Relaxed structures: Pm-3m NiAl(111) on Cmcm AgCuS(100)

4 cells of NiAl(111) on 1 of AgCuS(100), with [1-21] along [010]; the film is strained by +0.4% and −4.0% in the plane and +1.0% along its normal. The learned potential PET-MAD placed the film on the substrate, for up to three pairs of terminations. DFT then relaxed up to 6 Å on each side of the interface, with the rest of the substrate held and the rest of the film rigid, and the same atoms of each slab alone.

The slab of Cmcm AgCuS(100) alone (24 Ag, 24 Cu and 24 S atoms), relaxed in r2SCAN+rVV10:
72
Lattice="6.7183 0 0 0 8.1124 0 0 0 35.84" pbc="T T F"
S 4.562 2.02 6.743
S 2.158 6.076 6.732
Ag 3.376 4.06 7.262
Ag 3.348 8.11 7.284
Cu 6.482 2.031 7.697
Cu 0.241 6.07 7.69
Cu 4.181 2.032 8.945
Cu 2.527 6.076 8.94
S 1.445 2.051 9.07
S 5.276 6.106 9.059
Ag 0.055 8.104 9.341
Ag 6.674 4.052 9.361
Ag 3.363 4.064 10.888
Ag 3.367 8.111 10.861
Cu 0.342 2.026 11.063
S 4.743 2.031 11.088
S 1.972 6.09 11.085
Cu 6.364 6.094 11.059
Ag 0 0 13.028
S 1.361 2.028 13.028
Cu 3.635 2.028 13.028
Ag 0 4.056 13.028
Cu 3.083 6.084 13.028
S 5.357 6.084 13.028
Ag 3.359 0 14.995
Cu 0.276 2.028 14.995
S 4.72 2.028 14.995
Ag 3.359 4.056 14.995
S 1.998 6.084 14.995
Cu 6.442 6.084 14.995
Ag 0 0 16.962
S 1.361 2.028 16.962
Cu 3.635 2.028 16.962
Ag 0 4.056 16.962
Cu 3.083 6.084 16.962
S 5.357 6.084 16.962
Ag 3.359 0 18.929
Cu 0.276 2.028 18.929
S 4.72 2.028 18.929
Ag 3.359 4.056 18.929
S 1.998 6.084 18.929
Cu 6.442 6.084 18.929
Ag 0 0 20.896
S 1.361 2.028 20.896
Cu 3.635 2.028 20.896
Ag 0 4.056 20.896
Cu 3.083 6.084 20.896
S 5.357 6.084 20.896
Ag 3.359 0 22.863
Cu 0.276 2.028 22.863
S 4.72 2.028 22.863
Ag 3.359 4.056 22.863
S 1.998 6.084 22.863
Cu 6.442 6.084 22.863
Cu 3.685 2.002 24.849
S 1.38 2.184 24.786
S 5.332 6.24 24.783
Cu 3.026 6.058 24.851
Ag 6.668 4.172 25.04
Ag 0.037 0.12 25.056
Ag 2.592 0.084 26.569
Ag 4.116 4.139 26.568
S 4.744 1.73 26.802
S 1.956 5.789 26.799
Cu 0.736 2.182 26.909
Cu 5.979 6.224 26.907
Cu 3.07 2.128 28.096
Cu 3.632 6.181 28.092
Ag 0.093 0.128 28.523
Ag 6.602 4.18 28.543
S 1.187 2.22 29.102
S 5.514 6.279 29.099

The strained slab of Pm-3m NiAl(111) alone (28 Al and 28 Ni atoms), relaxed in r2SCAN+rVV10:
56
Lattice="6.7183 0 0 0 8.1124 0 0 0 24" pbc="T T F"
Ni 4.442 0.601 6.715
Ni 1.083 2.628 6.715
Ni 4.442 4.657 6.715
Ni 1.083 6.685 6.715
Al 2.163 0.601 7.239
Al 5.522 2.629 7.239
Al 2.163 4.657 7.239
Al 5.522 6.685 7.239
Ni 6.638 0.601 8.089
Ni 3.279 2.629 8.089
Ni 6.638 4.657 8.089
Ni 3.279 6.685 8.089
Al 4.363 0.601 9.008
Al 1.004 2.629 9.008
Al 4.363 4.657 9.008
Al 1.004 6.685 9.008
Ni 2.099 0.601 9.798
Ni 5.458 2.629 9.797
Ni 2.099 4.657 9.798
Ni 5.458 6.685 9.798
Al 6.564 0.601 10.629
Al 3.205 2.629 10.629
Al 6.564 4.657 10.629
Al 3.205 6.686 10.629
Ni 4.308 0.601 11.468
Ni 0.949 2.629 11.468
Ni 4.308 4.657 11.468
Ni 0.949 6.686 11.468
Al 2.051 0.601 12.31
Al 5.41 2.629 12.31
Al 2.051 4.657 12.31
Al 5.41 6.686 12.31
Ni 6.505 0.602 13.148
Ni 3.146 2.63 13.148
Ni 6.505 4.658 13.148
Ni 3.146 6.686 13.148
Al 4.241 0.602 13.971
Al 0.882 2.63 13.971
Al 4.241 4.659 13.971
Al 0.882 6.687 13.971
Ni 1.969 0.602 14.783
Ni 5.328 2.63 14.783
Ni 1.969 4.659 14.783
Ni 5.328 6.687 14.783
Al 6.436 0.603 15.702
Al 3.076 2.631 15.702
Al 6.436 4.659 15.702
Al 3.076 6.688 15.702
Ni 4.18 0.604 16.413
Ni 0.821 2.632 16.413
Ni 4.18 4.66 16.413
Ni 0.821 6.689 16.413
Al 1.93 0.604 17.254
Al 5.289 2.632 17.254
Al 1.93 4.66 17.254
Al 5.289 6.688 17.254

The interface (24 Ag, 28 Al, 24 Cu, 28 Ni and 24 S atoms), relaxed in r2SCAN+rVV10:
128
Lattice="6.7183 0 0 0 8.1124 0 0 0 48" pbc="T T F"
S 4.562 2.02 6.913
S 2.158 6.076 6.902
Ag 3.376 4.06 7.433
Ag 3.348 8.11 7.454
Cu 6.482 2.031 7.868
Cu 0.241 6.07 7.86
Cu 4.181 2.032 9.116
Cu 2.527 6.076 9.11
S 1.445 2.051 9.24
S 5.276 6.106 9.23
Ag 6.674 4.052 9.531
Ag 0.055 8.104 9.511
Ag 3.367 8.111 11.031
Ag 3.363 4.064 11.058
Cu 0.342 2.026 11.233
Cu 6.364 6.094 11.23
S 4.743 2.031 11.258
S 1.972 6.09 11.255
Ag 0 0 13.198
S 1.361 2.028 13.198
Cu 3.635 2.028 13.198
Ag 0 4.056 13.198
Cu 3.083 6.084 13.198
S 5.357 6.084 13.198
Ag 3.359 0 15.165
Cu 0.276 2.028 15.165
S 4.72 2.028 15.165
Ag 3.359 4.056 15.165
S 1.998 6.084 15.165
Cu 6.442 6.084 15.165
Ag 0 0 17.132
S 1.361 2.028 17.132
Cu 3.635 2.028 17.132
Ag 0 4.056 17.132
Cu 3.083 6.084 17.132
S 5.357 6.084 17.132
Ag 3.359 0 19.099
Cu 0.276 2.028 19.099
S 4.72 2.028 19.099
Ag 3.359 4.056 19.099
S 1.998 6.084 19.099
Cu 6.442 6.084 19.099
Ag 0 0 21.066
S 1.361 2.028 21.066
Cu 3.635 2.028 21.066
Ag 0 4.056 21.066
Cu 3.083 6.084 21.066
S 5.357 6.084 21.066
Ag 3.359 0 23.033
Cu 0.276 2.028 23.033
S 4.72 2.028 23.033
Ag 3.359 4.056 23.033
S 1.998 6.084 23.033
Cu 6.442 6.084 23.033
Ag 5.768 0.121 24.896
S 1.287 1.638 24.928
Cu 3.5 1.971 24.931
Ag 0.931 4.119 24.885
S 5.415 5.733 25.011
Cu 3.078 6.082 24.997
Cu 0.345 6.296 26.333
Cu 6.546 2.072 26.541
S 4.395 2.211 26.96
S 2.374 6.51 27.039
Ag 5.172 4.559 27.511
Ag 5.16 8.109 27.837
S 1.257 2.546 28.282
Ag 2.414 0.372 28.794
Ag 2.52 4.649 28.805
Cu 5.707 2.422 29.08
S 6.111 6.267 29.221
Cu 3.679 6.593 29.974
Al 4.672 4.326 30.497
Al 4.644 0.678 30.569
Al 1.293 2.507 30.553
Al 1.293 6.554 30.598
Ni 2.436 0.423 31.475
Ni 5.803 2.505 31.521
Ni 2.455 4.574 31.475
Ni 5.691 6.54 31.488
Al 0.157 0.456 32.22
Al 0.171 4.528 32.241
Al 3.494 2.497 32.27
Al 3.5 6.552 32.409
Ni 4.627 0.483 33.034
Ni 1.254 2.493 33.021
Ni 4.629 4.503 33.019
Ni 1.222 6.553 33.048
Al 2.348 0.47 33.937
Al 5.72 2.495 33.949
Al 2.351 4.524 33.937
Al 5.699 6.55 33.948
Ni 0.084 0.455 34.754
Ni 3.441 2.503 34.758
Ni 0.084 4.534 34.76
Ni 3.439 6.556 34.832
Al 4.556 0.477 35.595
Al 1.194 2.495 35.589
Al 4.556 4.518 35.594
Al 1.187 6.553 35.6
Ni 2.3 0.469 36.442
Ni 5.66 2.498 36.442
Ni 2.3 4.526 36.442
Ni 5.66 6.554 36.442
Al 0.034 0.469 37.291
Al 3.393 2.497 37.291
Al 0.034 4.525 37.291
Al 3.393 6.553 37.291
Ni 4.489 0.468 38.097
Ni 1.13 2.496 38.097
Ni 4.489 4.524 38.097
Ni 1.13 6.553 38.097
Al 2.229 0.47 38.905
Al 5.588 2.498 38.905
Al 2.229 4.526 38.905
Al 5.588 6.554 38.905
Ni 6.675 0.47 39.793
Ni 3.316 2.498 39.793
Ni 6.675 4.527 39.793
Ni 3.316 6.555 39.793
Al 4.429 0.47 40.654
Al 1.07 2.499 40.654
Al 4.429 4.527 40.654
Al 1.07 6.555 40.654
Ni 2.152 0.47 41.189
Ni 5.511 2.498 41.189
Ni 2.152 4.526 41.189
Ni 5.511 6.554 41.189

The strained slab of Pm-3m NiAl(111) alone (28 Al and 28 Ni atoms), relaxed in r2SCAN+rVV10:
56
Lattice="6.7183 0 0 0 8.1124 0 0 0 24" pbc="T T F"
Al 4.612 0.45 6.685
Al 1.253 2.478 6.685
Al 4.612 4.506 6.685
Al 1.253 6.534 6.685
Ni 2.374 0.45 7.571
Ni 5.734 2.478 7.572
Ni 2.374 4.506 7.572
Ni 5.734 6.534 7.571
Al 0.116 0.45 8.27
Al 3.475 2.478 8.27
Al 0.116 4.506 8.27
Al 3.475 6.534 8.27
Ni 4.581 0.45 9.16
Ni 1.222 2.478 9.16
Ni 4.581 4.506 9.16
Ni 1.222 6.535 9.16
Al 2.318 0.45 10.003
Al 5.677 2.478 10.003
Al 2.318 4.507 10.003
Al 5.677 6.535 10.003
Ni 0.061 0.451 10.823
Ni 3.42 2.479 10.823
Ni 0.061 4.507 10.823
Ni 3.421 6.535 10.823
Al 4.527 0.451 11.667
Al 1.167 2.479 11.667
Al 4.527 4.507 11.667
Al 1.167 6.535 11.667
Ni 2.271 0.451 12.507
Ni 5.63 2.479 12.507
Ni 2.271 4.507 12.507
Ni 5.63 6.535 12.507
Al 0.005 0.45 13.355
Al 3.364 2.478 13.355
Al 0.005 4.506 13.355
Al 3.364 6.535 13.355
Ni 4.459 0.45 14.161
Ni 1.1 2.478 14.161
Ni 4.459 4.506 14.161
Ni 1.1 6.534 14.161
Al 2.2 0.451 14.97
Al 5.559 2.479 14.97
Al 2.2 4.507 14.97
Al 5.559 6.535 14.97
Ni 6.645 0.452 15.858
Ni 3.286 2.48 15.858
Ni 6.645 4.508 15.858
Ni 3.286 6.536 15.858
Al 4.4 0.452 16.719
Al 1.041 2.48 16.719
Al 4.4 4.508 16.719
Al 1.041 6.536 16.719
Ni 2.122 0.451 17.254
Ni 5.481 2.479 17.254
Ni 2.122 4.507 17.254
Ni 5.481 6.535 17.254
